Relaxed surfaces of YZr2VO8 (I-42m)

Miller indices refer to the conventional cell with roughly a = 5.1 Å, c = 10.9 Å. A slab's termination, or an adsorbate's site, needn't be the most stable one. Unless it was free, the lattice is the bulk crystal's, which may come from another functional.

A (001) slab (16 O, 2 V, 2 Y and 4 Zr atoms), relaxed in r2SCAN with the first 8 atoms held:
24
Lattice="5.0725 0 0 0 5.0725 0 0 0 25.3412" pbc="T T F"
V 0 0 11.284
Y 2.536 2.536 11.284
O 4.05 1.022 12.232
O 1.022 4.05 12.232
O 1.514 1.514 13.109
O 3.559 3.559 13.109
Zr 2.536 0 14.014
Zr 0 2.536 14.014
O 1.174 1.174 7.65
O 3.898 3.898 7.65
Zr 2.536 0 8.562
Zr 0 2.536 8.562
O 3.577 1.496 9.421
O 1.496 3.577 9.421
O 1.027 1.027 10.353
O 4.046 4.046 10.353
O 4.037 1.036 14.908
O 1.036 4.037 14.908
O 1.457 1.457 15.812
O 3.616 3.616 15.812
Y 0 0 16.648
V 2.536 2.536 16.722
O 3.537 1.536 17.633
O 1.536 3.537 17.633

A (100) slab (40 O, 5 V, 5 Y and 10 Zr atoms), relaxed in r2SCAN:
60
Lattice="5.0725 0 0 0 10.9189 0 0 0 27.4903" pbc="T T F"
O 3.636 1.451 7.676
O 4.099 4.387 7.712
O 0.974 6.532 7.712
O 1.436 9.468 7.676
Y 0 0 8.554
V 0 5.459 8.592
Zr 2.8 2.787 8.713
Zr 2.272 8.132 8.713
O 1.082 1.808 9.472
O 1.209 4.503 9.485
O 3.864 6.416 9.485
O 3.99 9.11 9.472
O 3.63 0.953 10.246
O 1.443 9.966 10.246
O 3.73 3.616 10.275
O 1.343 7.303 10.275
Y 2.536 5.459 11.145
V 2.536 0 11.179
Zr 0.108 2.589 11.186
Zr 4.965 8.329 11.186
O 1.479 0.954 12.164
O 1.523 3.62 12.16
O 3.549 7.299 12.16
O 3.594 9.965 12.164
O 4.04 1.829 12.752
O 4.003 4.52 12.772
O 1.069 6.399 12.772
O 1.032 9.09 12.752
Y 0 0 13.745
Zr 2.536 2.804 13.745
V 0 5.459 13.745
Zr 2.536 8.115 13.745
O 1.032 1.829 14.738
O 1.069 4.52 14.719
O 4.003 6.399 14.719
O 4.04 9.09 14.738
O 3.594 0.954 15.326
O 3.549 3.62 15.331
O 1.523 7.299 15.331
O 1.479 9.965 15.326
V 2.536 0 16.311
Zr 4.965 2.589 16.304
Y 2.536 5.459 16.345
Zr 0.108 8.329 16.304
O 1.443 0.953 17.244
O 1.343 3.616 17.215
O 3.73 7.303 17.215
O 3.63 9.966 17.244
O 3.99 1.808 18.018
O 3.864 4.503 18.005
O 1.209 6.416 18.005
O 1.082 9.11 18.018
Zr 2.272 2.787 18.777
Zr 2.8 8.132 18.777
Y 0 0 18.937
V 0 5.459 18.898
O 1.436 1.451 19.815
O 0.974 4.387 19.778
O 4.099 6.532 19.778
O 3.636 9.468 19.815

A (112) slab (64 O, 8 V, 8 Y and 16 Zr atoms), relaxed in r2SCAN with the first 40 atoms held:
96
Lattice="7.1735 0 0 0 13.0645 0 0 0 26.5646" pbc="T T F"
O 0 1.619 11.444
O 0 8.151 11.444
Zr 1.793 0.673 11.65
Zr 5.38 0.673 11.65
Y 0 3.939 11.65
V 3.587 3.939 11.65
Zr 1.793 7.205 11.65
Zr 5.38 7.205 11.65
Y 0 10.471 11.65
V 3.587 10.471 11.65
O 2.141 3.147 12.17
O 5.032 3.147 12.17
O 2.141 9.679 12.17
O 5.032 9.679 12.17
O 3.587 5.525 12.338
O 3.587 12.057 12.338
O 0 5.907 12.919
O 0 12.439 12.919
O 2.14 0.902 13.645
O 5.033 0.902 13.645
O 2.14 7.434 13.645
O 5.033 7.434 13.645
O 0 3.207 13.861
O 0 9.74 13.861
O 3.587 3.589 14.441
O 3.587 10.121 14.441
Zr 1.793 2.642 14.648
Zr 5.38 2.642 14.648
V 0 5.908 14.648
Y 3.587 5.908 14.648
Zr 1.793 9.174 14.648
Zr 5.38 9.174 14.648
V 0 12.441 14.648
Y 3.587 12.441 14.648
O 1.446 5.116 15.168
O 5.728 5.116 15.168
O 1.446 11.648 15.168
O 5.728 11.648 15.168
O 0 0.962 15.335
O 0 7.494 15.335
O 5.703 3.164 7.437
O 1.47 9.696 7.437
O 2.455 3.65 7.677
O 4.719 10.182 7.677
O 0.337 5.626 7.821
O 6.836 12.159 7.821
O 3.968 6.173 8.122
O 3.206 12.705 8.122
O 1.021 1.391 8.354
O 6.152 7.923 8.354
Y 3.316 1.919 8.537
V 6.688 2.194 8.504
Zr 5.79 5.154 8.511
Y 3.858 8.451 8.537
V 0.485 8.726 8.504
Zr 1.383 11.686 8.511
Zr 2.166 5.254 8.646
Zr 5.007 11.787 8.646
O 5.479 1.158 9.162
O 1.695 7.69 9.162
O 6.987 3.542 9.513
O 0.186 10.074 9.513
O 3.681 3.93 9.931
O 3.493 10.462 9.931
O 5.834 5.625 10.495
O 1.339 12.158 10.495
O 1.533 5.457 10.669
O 5.64 11.989 10.669
O 3.485 1.223 10.76
O 3.689 7.755 10.76
O 3.394 1.317 16
O 3.78 7.85 16
O 1.253 2.897 16.578
O 5.582 2.889 16.593
O 1.592 9.422 16.593
O 5.921 9.429 16.578
O 3.628 5.073 16.963
O 3.546 11.605 16.963
O 0.288 5.745 17.445
O 6.885 12.277 17.445
Zr 1.875 4.461 17.588
Zr 5.709 4.721 17.574
Zr 5.299 10.994 17.588
Zr 1.464 11.253 17.574
Y 6.931 1.521 17.711
Y 0.243 8.053 17.711
V 3.315 1.333 17.771
V 3.859 7.865 17.771
O 1.913 0.371 18.205
O 5.261 6.903 18.205
O 4.774 0.718 18.362
O 2.4 7.25 18.362
O 3.051 2.881 18.495
O 4.123 9.414 18.495
O 6.827 3.561 18.72
O 0.347 10.093 18.72

A (102) slab (48 O, 6 V, 6 Y and 12 Zr atoms), relaxed in r2SCAN with the first 24 atoms held:
72
Lattice="5.0725 0 0 0 14.9044 0 0 0 25.5768" pbc="T T F"
O 4.05 5.966 11.366
O 1.514 9.724 11.395
O 3.559 13.084 11.726
O 1.022 1.937 11.756
V 0 0.547 11.859
Zr 0 4.273 11.859
Y 0 7.999 11.859
Zr 0 11.725 11.859
O 3.559 2.914 11.993
O 1.022 14.061 11.963
O 1.514 6.274 12.323
O 4.05 10.033 12.353
O 1.514 11.692 13.224
O 4.05 0.546 13.253
O 1.023 3.905 13.584
O 3.558 7.663 13.614
Zr 2.536 2.547 13.717
V 2.536 6.273 13.717
Zr 2.536 9.999 13.717
Y 2.536 13.725 13.717
O 3.558 4.883 13.821
O 1.023 8.64 13.851
O 1.514 0.854 14.211
O 4.05 12 14.181
O 4.528 3.931 6.477
O 0.908 13.552 7.387
O 4.301 9.692 7.466
O 3.568 1.616 7.83
V 4.482 3.128 7.848
Y 5.025 11.688 8.108
O 0.901 2.304 8.236
O 3.52 6.603 8.226
Zr 0.053 0.153 8.254
Zr 4.81 8.064 8.353
O 3.752 13.507 8.555
O 1.514 9.794 8.651
O 3.741 4.001 9.236
O 1.505 0.211 9.633
O 1.094 7.274 9.746
Y 2.405 2.281 9.931
Zr 2.625 5.905 9.892
O 3.524 11.227 9.896
V 2.512 9.837 9.982
O 3.696 8.508 10.062
O 0.959 12.11 10.087
Zr 2.51 13.451 10.069
O 4.061 0.541 10.442
O 1.374 4.32 10.378
O 1.524 6.279 15.134
O 3.91 2.499 15.199
Zr 5.046 8.273 15.508
O 3.495 9.614 15.49
O 1.159 13.216 15.515
Y 4.941 4.539 15.646
V 5.049 11.887 15.594
Zr 0.089 0.915 15.685
O 0.988 10.497 15.68
O 3.63 14.45 15.831
O 4.042 6.609 15.943
O 1.205 2.818 16.34
O 4.05 11.931 16.926
O 1.216 8.217 17.022
Zr 2.274 13.66 17.224
O 3.437 4.516 17.341
Zr 2.59 6.667 17.323
O 0.984 0.217 17.351
Y 2.488 10.036 17.469
V 1.946 3.692 17.728
O 1.032 5.204 17.747
O 1.765 12.032 18.111
O 3.444 8.172 18.19
O 1.992 2.889 19.1
